Relaxed surfaces of HgCdTe2 (P-4m2)

Miller indices refer to the conventional cell with roughly a = 4.6 Å, c = 6.6 Å. A slab's termination, or an adsorbate's site, needn't be the most stable one. Unless it was free, the lattice is the bulk crystal's, which may come from another functional.

A (001) slab (4 Cd, 4 Hg and 8 Te atoms), relaxed in r2SCAN:
16
Lattice="6.5697 0 0 0 6.5697 0 0 0 27.492" pbc="T T F"
Hg 0 0 8.622
Te 1.862 1.862 8.766
Te 4.707 4.707 8.766
Cd 3.285 0 10.456
Cd 0 3.285 10.456
Te 4.988 1.582 12.104
Te 1.582 4.988 12.104
Hg 3.285 3.285 13.564
Hg 0 0 13.927
Te 1.703 1.703 15.388
Te 4.866 4.866 15.388
Cd 3.285 0 17.036
Cd 0 3.285 17.036
Te 5.147 1.422 18.726
Te 1.422 5.147 18.726
Hg 3.285 3.285 18.87

A (001) slab (2 Cd, 2 Hg and 4 Te atoms), relaxed in r2SCAN with the first 4 atoms held:
8
Lattice="4.6455 0 0 0 4.6455 0 0 0 25.8454" pbc="T T F"
Te 2.323 0 10.453
Hg 0 0 12.099
Te 0 2.323 13.746
Cd 2.323 2.323 15.377
Te 0 2.323 7.191
Cd 2.323 2.323 8.731
Te 2.323 0 17.054
Hg 0 0 18.736

A (100) slab (3 Cd, 3 Hg and 6 Te atoms), relaxed in r2SCAN with the first 4 atoms held:
12
Lattice="4.6455 0 0 0 6.556 0 0 0 25.9937" pbc="T T F"
Hg 0 0 11.835
Te 2.323 1.647 11.835
Cd 2.323 3.278 14.158
Te 0 4.909 14.158
Te 2.323 1.746 6.997
Hg 0 0.452 7.8
Cd 2.323 3.192 9.418
Te 0 4.844 9.559
Te 2.323 1.576 16.431
Hg 0 6.432 16.606
Cd 2.323 3.708 18.211
Te 0 5.012 19.028

A (112) slab (7 Cd, 7 Hg and 14 Te atoms), relaxed in r2SCAN:
28
Lattice="6.5697 0 0 0 9.2813 0 0 0 28.3126" pbc="T T F"
Te 4.906 2.307 6.961
Te 4.862 6.961 6.998
Hg 6.171 4.646 7.8
Cd 6.188 9.264 7.812
Hg 3.439 2.298 9.341
Cd 3.381 6.947 9.395
Te 1.751 4.615 9.57
Te 1.749 9.272 9.583
Te 4.97 2.314 11.806
Te 4.984 6.931 11.79
Cd 0.07 4.615 11.867
Hg 0.038 9.272 11.895
Cd 3.365 2.296 14.156
Te 1.729 4.617 14.151
Hg 3.396 6.937 14.156
Te 1.729 9.256 14.162
Hg 0.038 4.601 16.418
Cd 0.07 9.258 16.445
Te 4.97 2.278 16.507
Te 4.984 6.943 16.522
Te 1.749 4.601 18.73
Te 1.751 9.258 18.743
Cd 3.381 6.926 18.918
Hg 3.439 2.294 18.971
Cd 6.188 4.609 20.5
Hg 6.171 9.227 20.512
Te 4.862 6.912 21.314
Te 4.906 2.286 21.352

A (210) slab (7 Cd, 7 Hg and 14 Te atoms), relaxed in r2SCAN with the first 12 atoms held:
28
Lattice="6.556 0 0 0 10.3876 0 0 0 29.9615" pbc="T T F"
Te 1.647 0 12.384
Cd 3.278 5.194 12.384
Te 4.909 3.116 13.423
Hg 0 8.31 13.423
Cd 3.278 1.039 14.461
Te 1.647 6.233 14.461
Hg 0 4.155 15.5
Te 4.909 9.349 15.5
Te 1.647 2.078 16.539
Cd 3.278 7.271 16.539
Hg 0 0 17.578
Te 4.909 5.194 17.578
Te 1.923 8.172 8.17
Hg 0.065 9.999 8.586
Te 4.767 1.355 9.245
Hg 0.584 6.382 9.911
Te 1.912 4.012 10.179
Cd 3.366 9.504 10.305
Hg 0.065 2.245 11.339
Te 4.921 7.301 11.328
Cd 3.332 2.978 18.62
Te 1.676 8.275 18.636
Hg 0.117 6.037 19.657
Te 5.177 1.186 19.768
Cd 3.899 9.179 20.066
Te 1.539 3.837 20.732
Cd 3.397 5.63 21.286
Te 5.252 7.438 21.807
